Relaxed structures: Cmcm ZrSi2(010) on I4/mcm Co2B(211)

4 cells of ZrSi2(010) on 2 of Co2B(211), with [100] along [11-3]; the film is strained by −0.7% and −2.1% in the plane and +1.2% along its normal. The learned potential PET-MAD placed the film on the substrate, for up to three pairs of terminations. DFT then relaxed up to 6 Å on each side of the interface, with the rest of the substrate held and the rest of the film rigid, and the same atoms of each slab alone.

The interface (24 B, 48 Co, 32 Si and 16 Zr atoms), relaxed in r2SCAN+rVV10:
120
Lattice="3.3175 6.4487 0 -4.8249 6.4487 0 0 0 38.4" pbc="T T F"
B 0.905 3.121 6.757
B 0.151 9.569 6.757
Co -1.024 6.096 6.916
Co 3.047 6.096 6.916
Co -1.131 3.426 7.234
Co -1.884 9.875 7.234
Co -2.99 7.739 7.255
Co 1.081 7.739 7.255
Co -3.097 5.068 7.574
Co 0.974 5.068 7.574
B -0.201 1.595 7.733
B -0.955 8.044 7.733
B -2.06 6.518 8.708
B 2.011 6.518 8.708
Co 0.836 3.045 8.867
Co 0.082 9.494 8.867
Co -1.131 4.687 9.207
Co -4.096 6.824 9.186
Co -0.025 6.824 9.186
Co -1.884 11.136 9.207
Co -1.237 2.017 9.525
Co -1.991 8.466 9.525
B -3.166 4.993 9.684
B 0.905 4.993 9.684
B -0.201 3.467 10.66
B -0.954 9.916 10.66
Co -2.13 6.443 10.819
Co 1.942 6.443 10.819
Co -2.236 3.773 11.137
Co 1.835 3.773 11.137
Co 0.729 1.636 11.158
Co -0.025 8.085 11.158
Co -0.131 5.415 11.476
Co -0.885 11.864 11.476
B -1.307 1.942 11.635
B -2.06 8.39 11.635
B -3.166 6.865 12.611
B 0.905 6.865 12.611
Co -0.259 3.39 12.774
Co -1.019 9.837 12.77
Co -0.374 0.716 13.076
Co -2.224 5.03 13.101
Co 1.828 5.031 13.112
Co -1.127 7.175 13.099
Co -3.095 8.814 13.441
Co 0.979 8.813 13.425
B -0.196 5.337 13.594
B -0.937 11.788 13.569
B -1.291 3.823 14.555
B -2.057 10.258 14.561
Co -3.213 6.782 14.716
Co 0.843 6.799 14.728
Co -0.366 1.97 15.031
Co -0.011 10.565 15.031
Co 0.734 4.114 15.065
Co -1.13 8.447 15.072
Co 2.83 5.753 15.325
Co -1.212 5.789 15.389
B 0.906 8.738 15.547
B -3.179 8.704 15.593
B -4.232 7.159 16.494
Co -1.358 3.771 16.641
B -0.174 7.246 16.558
Co -2.191 10.197 16.699
Co -3.31 5.382 16.992
Co 1.845 7.54 16.98
Co 0.73 5.35 17.137
Co -2.18 7.582 17.081
Co 0.537 2.531 17.326
B 2.813 5.75 17.308
B -1.251 5.808 17.434
Co -0.078 9.244 17.375
Si -1.485 2.628 18.794
Si -1.387 10.741 18.832
Si -2.362 4.919 19.021
Si -3.357 7.724 19.036
Si 0.962 3.728 19.08
Si 2.354 6.697 19.096
Si -0.974 8.212 19.088
Si -0.07 5.91 19.218
Zr -4.047 5.93 21.102
Zr -0.812 4.294 21.225
Zr 0.826 7.524 21.194
Zr -2.388 9.188 21.23
Si -0.013 1.88 22.027
Si 1.648 5.142 22.049
Si -1.613 6.723 22.039
Si 0.059 9.964 22.03
Si -1.636 2.702 23.565
Si 0.023 5.927 23.565
Si -3.219 7.539 23.565
Si -1.56 10.763 23.565
Zr 0.814 3.508 24.388
Zr -2.428 5.12 24.388
Zr 2.473 6.733 24.388
Zr -0.769 8.345 24.388
Si -0.014 1.895 26.541
Si -0.807 4.314 26.541
Si 1.644 5.12 26.541
Si -4.049 5.926 26.541
Si -1.598 6.732 26.541
Si 0.852 7.538 26.541
Si -2.39 9.15 26.541
Si 0.061 9.956 26.541
Zr -1.639 2.7 28.665
Zr 0.02 5.925 28.665
Zr -3.221 7.537 28.665
Zr -1.563 10.761 28.665
Si 0.812 3.506 29.594
Si -2.429 5.119 29.594
Si 2.471 6.731 29.594
Si -0.771 8.343 29.594
Si -0.811 4.312 31.289
Si -4.053 5.925 31.289
Si 0.848 7.537 31.289
Si -2.394 9.149 31.289
Zr -0.02 1.896 31.643
Zr 1.639 5.12 31.643
Zr -1.603 6.733 31.643
Zr 0.056 9.957 31.643

The strained slab of Cmcm ZrSi2(010) alone (32 Si and 16 Zr atoms), relaxed in r2SCAN+rVV10:
48
Lattice="3.3175 6.4487 0 -4.8249 6.4487 0 0 0 25.6" pbc="T T F"
Si -1.604 2.704 6.504
Si 0.846 3.51 6.457
Si -2.396 5.123 6.457
Si 0.054 5.929 6.504
Si 2.505 6.735 6.457
Si -3.187 7.541 6.504
Si -0.737 8.347 6.457
Si -1.529 10.765 6.504
Zr -0.776 4.316 8.738
Zr -4.018 5.928 8.738
Zr 0.883 7.541 8.738
Zr -2.359 9.153 8.738
Si 0.015 1.898 9.455
Si 1.674 5.122 9.454
Si -1.568 6.734 9.455
Si 0.091 9.959 9.454
Si -1.607 2.704 11.02
Si 0.052 5.929 11.02
Si -3.19 7.541 11.02
Si -1.531 10.765 11.02
Zr 0.843 3.51 11.843
Zr -2.399 5.122 11.843
Zr 2.502 6.735 11.843
Zr -0.74 8.347 11.843
Si 0.015 1.898 13.996
Si -0.777 4.316 13.995
Si 1.674 5.122 13.996
Si -4.019 5.928 13.995
Si -1.568 6.734 13.996
Si 0.881 7.54 13.995
Si -2.361 9.152 13.995
Si 0.091 9.959 13.996
Zr -1.609 2.702 16.12
Zr 0.05 5.927 16.12
Zr -3.192 7.539 16.12
Zr -1.534 10.763 16.12
Si 0.842 3.509 17.049
Si -2.4 5.121 17.049
Si 2.501 6.733 17.049
Si -0.741 8.345 17.049
Si -0.782 4.314 18.743
Si -4.024 5.927 18.743
Si 0.877 7.539 18.743
Si -2.365 9.151 18.743
Zr 0.01 1.898 19.097
Zr 1.669 5.123 19.097
Zr -1.573 6.735 19.097
Zr 0.085 9.959 19.097

The interface (24 B, 48 Co, 32 Si and 16 Zr atoms), relaxed in r2SCAN+rVV10:
120
Lattice="3.3175 6.4487 0 -4.8249 6.4487 0 0 0 40.32" pbc="T T F"
B 0.905 3.121 7.43
B 0.151 9.569 7.43
Co -1.024 6.096 7.589
Co 3.047 6.096 7.589
Co -1.131 3.426 7.908
Co -2.99 7.739 7.929
Co 1.081 7.739 7.929
Co -1.884 9.875 7.908
Co -3.097 5.068 8.247
Co 0.974 5.068 8.247
B -0.201 1.595 8.406
B -0.955 8.044 8.406
B -2.06 6.518 9.382
B 2.011 6.518 9.382
Co 0.836 3.045 9.541
Co 0.082 9.494 9.541
Co -1.131 4.687 9.88
Co -4.096 6.824 9.859
Co -0.025 6.824 9.859
Co -1.884 11.136 9.88
Co -1.237 2.017 10.198
Co -1.991 8.466 10.198
B -3.166 4.993 10.357
B 0.905 4.993 10.357
B -0.201 3.467 11.333
B -0.954 9.916 11.333
Co -2.13 6.443 11.492
Co 1.942 6.443 11.492
Co 0.729 1.636 11.831
Co -2.236 3.773 11.811
Co 1.835 3.773 11.811
Co -0.025 8.085 11.831
Co -0.131 5.415 12.15
Co -0.885 11.864 12.15
B -1.307 1.942 12.309
B -2.06 8.39 12.309
B -3.166 6.865 13.285
B 0.905 6.865 13.285
Co -0.273 3.393 13.448
Co -1.016 9.842 13.443
Co -0.38 0.716 13.752
Co -2.236 5.034 13.79
Co 1.82 5.032 13.781
Co -1.127 7.172 13.758
Co -3.1 8.815 14.087
Co 0.975 8.822 14.104
B -0.208 5.345 14.259
B -0.96 11.775 14.26
B -2.053 10.287 15.204
B -1.322 3.807 15.267
Co -3.238 6.786 15.384
Co 0.818 6.802 15.402
Co -0.39 1.953 15.717
Co 0.694 4.104 15.72
Co -1.094 8.472 15.695
Co -0.015 10.619 15.756
Co 2.814 5.774 16.027
Co -1.242 5.777 16.058
B -3.185 8.708 16.167
B 0.921 8.795 16.21
B -4.293 7.165 17.201
B -0.22 7.207 17.27
Co -2.214 10.151 17.263
Co -1.364 3.817 17.411
Co -2.189 7.571 17.565
Co 0.745 5.332 17.73
Co 1.779 7.539 17.652
Co -3.401 5.449 17.881
Co 0.577 2.565 17.998
B 2.709 5.735 18.004
Co -0.134 9.212 18
B -1.294 5.828 18.156
Si -1.502 10.58 19.345
Si -1.51 2.545 19.38
Si -3.212 7.387 19.49
Si -0.005 5.702 19.848
Zr -2.417 4.901 20.475
Zr 2.482 6.53 20.462
Zr -0.735 8.155 20.477
Zr 0.862 3.343 20.563
Si 0.004 1.706 22.639
Si -4.03 5.741 22.632
Si -1.582 6.546 22.631
Si 0.874 7.356 22.641
Si -2.352 8.96 22.644
Si 0.089 9.762 22.626
Si -0.79 4.129 22.656
Si 1.678 4.944 22.652
Zr -1.608 2.514 24.814
Zr 0.05 5.738 24.814
Zr -3.191 7.351 24.814
Zr -1.533 10.575 24.814
Si 0.842 3.32 25.639
Si -2.4 4.932 25.639
Si 2.501 6.544 25.639
Si -0.741 8.157 25.639
Si -0.778 4.128 27.182
Si -4.02 5.74 27.182
Si 0.881 7.352 27.182
Si -2.361 8.964 27.182
Zr 0.013 1.709 28.006
Zr 1.672 4.933 28.006
Zr -1.57 6.546 28.006
Zr 0.089 9.77 28.006
Si -1.607 2.516 30.157
Si 0.842 3.323 30.157
Si -2.4 4.935 30.157
Si 0.052 5.74 30.157
Si 2.501 6.547 30.157
Si -3.19 7.353 30.157
Si -0.741 8.159 30.157
Si -1.531 10.577 30.157
Zr -0.782 4.126 32.279
Zr -4.024 5.739 32.279
Zr 0.877 7.351 32.279
Zr -2.365 8.963 32.279
Si 0.008 1.708 32.925
Si 1.667 4.932 32.925
Si -1.575 6.544 32.925
Si 0.084 9.768 32.925

The strained slab of Cmcm ZrSi2(010) alone (32 Si and 16 Zr atoms), relaxed in r2SCAN+rVV10:
48
Lattice="3.3175 6.4487 0 -4.8249 6.4487 0 0 0 26.88" pbc="T T F"
Si -1.638 2.535 6.931
Si 0.021 5.76 6.931
Si -3.221 7.372 6.931
Si -1.563 10.596 6.931
Zr 0.812 3.342 7.554
Zr -2.43 4.954 7.554
Zr 2.471 6.566 7.554
Zr -0.771 8.178 7.554
Si -0.017 1.729 9.679
Si -0.809 4.148 9.697
Si 1.642 4.954 9.679
Si -4.051 5.76 9.697
Si -1.6 6.566 9.679
Si 0.85 7.372 9.697
Si -2.392 8.985 9.697
Si 0.059 9.79 9.679
Zr -1.637 2.536 11.844
Zr 0.022 5.76 11.844
Zr -3.22 7.372 11.844
Zr -1.561 10.597 11.844
Si 0.814 3.342 12.669
Si -2.428 4.954 12.669
Si 2.473 6.566 12.669
Si -0.769 8.179 12.669
Si -0.806 4.15 14.212
Si -4.048 5.762 14.212
Si 0.853 7.374 14.212
Si -2.389 8.986 14.212
Zr -0.015 1.731 15.035
Zr 1.644 4.955 15.035
Zr -1.598 6.568 15.035
Zr 0.061 9.792 15.035
Si -1.635 2.538 17.187
Si 0.814 3.345 17.187
Si -2.428 4.957 17.187
Si 0.024 5.763 17.187
Si 2.473 6.569 17.187
Si -3.218 7.375 17.187
Si -0.769 8.181 17.187
Si -1.56 10.599 17.187
Zr -0.81 4.148 19.309
Zr -4.052 5.761 19.309
Zr 0.849 7.373 19.309
Zr -2.393 8.985 19.309
Si -0.02 1.73 19.955
Si 1.639 4.954 19.955
Si -1.603 6.566 19.955
Si 0.056 9.79 19.955

The interface (24 B, 48 Co, 32 Si and 16 Zr atoms), relaxed in r2SCAN+rVV10:
120
Lattice="3.3175 6.4487 0 -4.8249 6.4487 0 0 0 38.4" pbc="T T F"
B 0.905 3.121 6.587
B 0.151 9.569 6.587
Co -1.024 6.096 6.747
Co 3.047 6.096 6.747
Co -1.131 3.426 7.065
Co -2.99 7.739 7.086
Co 1.081 7.739 7.086
Co -1.884 9.875 7.065
Co -3.097 5.068 7.404
Co 0.974 5.068 7.404
B -0.201 1.595 7.563
B -0.955 8.044 7.563
B -2.06 6.518 8.539
B 2.011 6.518 8.539
Co 0.836 3.045 8.698
Co 0.082 9.494 8.698
Co -1.131 4.687 9.037
Co -4.096 6.824 9.016
Co -0.025 6.824 9.016
Co -1.884 11.136 9.037
Co -1.237 2.017 9.355
Co -1.991 8.466 9.355
B -3.166 4.993 9.514
B 0.905 4.993 9.514
B -0.201 3.467 10.49
B -0.954 9.916 10.49
Co -2.13 6.443 10.649
Co 1.942 6.443 10.649
Co 0.729 1.636 10.989
Co -2.236 3.773 10.968
Co 1.835 3.773 10.968
Co -0.025 8.085 10.989
Co -0.131 5.415 11.307
Co -0.885 11.864 11.307
B -1.307 1.942 11.466
B -2.06 8.39 11.466
B -3.166 6.865 12.442
B 0.905 6.865 12.442
Co -0.249 3.383 12.606
Co -0.994 9.823 12.591
Co -0.358 0.725 12.928
Co -2.229 5.017 12.921
Co 1.852 5.039 12.926
Co -1.126 7.163 12.912
Co -3.071 8.806 13.292
Co 0.995 8.81 13.262
B -0.148 5.333 13.384
B -0.936 11.783 13.406
B -1.992 10.319 14.315
B -1.275 3.768 14.426
Co -3.206 6.789 14.591
Co 0.873 6.8 14.562
Co -0.298 1.958 14.915
Co 0.779 4.082 14.869
Co -1.126 8.409 14.903
Co 0.006 10.563 14.873
Co -1.206 5.743 15.083
Co 2.869 5.789 15.192
B 1.002 8.752 15.35
B -3.182 8.624 15.576
B -0.146 7.129 16.423
Co -2.119 10.183 16.386
B -4.184 7.196 16.499
Co -1.316 3.751 16.567
Co 0.84 5.346 16.814
Co 1.906 7.528 16.814
Co -3.287 5.254 17.007
B -1.241 5.746 16.978
Co -2.114 7.561 17.036
Co -0.11 9.136 17.032
B 2.848 5.75 17.243
Co 0.616 2.723 17.395
Zr -2.008 10.215 18.945
Zr -0.476 5.272 19.137
Zr -3.773 6.926 19.063
Zr 1.309 8.548 19.132
Si -1.235 7.762 19.522
Si 0.408 2.909 19.811
Si -2.891 4.496 19.754
Si 1.983 6.096 19.824
Si -2.762 8.516 21.246
Si 0.367 6.937 21.312
Si -1.166 11.739 21.317
Si -1.232 3.686 21.359
Zr -0.43 1.267 22.172
Zr 1.222 4.486 22.169
Zr -2.038 6.106 22.174
Zr -0.36 9.338 22.18
Si 0.394 2.879 24.326
Si -2.848 4.491 24.326
Si -0.398 5.297 24.326
Si 2.053 6.103 24.326
Si -3.64 6.909 24.326
Si -1.189 7.715 24.326
Si 1.261 8.521 24.326
Si -1.981 10.134 24.326
Zr -1.229 3.684 26.479
Zr 0.43 6.909 26.479
Zr -2.812 8.521 26.479
Zr -1.153 11.745 26.479
Si -0.437 1.266 27.304
Si 1.222 4.49 27.304
Si -2.02 6.103 27.304
Si -0.361 9.327 27.304
Si -0.399 5.296 28.861
Si -3.641 6.908 28.861
Si 1.26 8.52 28.861
Si -1.982 10.133 28.861
Zr 0.393 2.877 29.627
Zr -2.849 4.489 29.627
Zr 2.051 6.101 29.627
Zr -1.191 7.713 29.627
Si -0.43 1.265 31.819
Si -1.229 3.686 31.817
Si 1.229 4.489 31.819
Si -2.013 6.101 31.819
Si 0.43 6.91 31.817
Si -2.812 8.523 31.817
Si -0.355 9.326 31.819
Si -1.153 11.747 31.817

The strained slab of Cmcm ZrSi2(010) alone (32 Si and 16 Zr atoms), relaxed in r2SCAN+rVV10:
48
Lattice="3.3175 6.4487 0 -4.8249 6.4487 0 0 0 25.6" pbc="T T F"
Zr -0.247 5.185 6.463
Zr -3.485 6.803 6.467
Zr 1.42 8.43 6.463
Zr -1.823 10.04 6.465
Si -1.032 7.614 6.767
Si 0.554 2.775 6.934
Si -2.694 4.391 6.935
Si 2.204 6.006 6.899
Si 0.569 6.816 8.533
Si -2.63 8.411 8.541
Si -1.07 3.582 8.573
Si -1.003 11.65 8.567
Zr -0.279 1.167 9.46
Zr 1.379 4.389 9.46
Zr -1.865 6 9.463
Zr -0.202 9.229 9.463
Si 0.551 2.778 11.607
Si -2.691 4.39 11.607
Si -0.241 5.197 11.606
Si 2.21 6.003 11.607
Si -3.483 6.809 11.606
Si -1.032 7.615 11.607
Si 1.417 8.421 11.606
Si -1.825 10.033 11.606
Zr -1.072 3.584 13.76
Zr 0.587 6.808 13.76
Zr -2.655 8.42 13.76
Zr -0.996 11.645 13.76
Si -0.28 1.165 14.585
Si 1.379 4.39 14.585
Si -1.863 6.002 14.585
Si -0.204 9.226 14.585
Si -0.242 5.196 16.142
Si -3.484 6.808 16.142
Si 1.417 8.42 16.142
Si -1.825 10.032 16.142
Zr 0.549 2.776 16.908
Zr -2.693 4.389 16.908
Zr 2.208 6.001 16.908
Zr -1.034 7.613 16.908
Si -0.273 1.164 19.099
Si -1.072 3.586 19.098
Si 1.385 4.389 19.099
Si -1.857 6.001 19.099
Si 0.587 6.81 19.098
Si -2.655 8.422 19.098
Si -0.198 9.225 19.099
Si -0.996 11.646 19.098
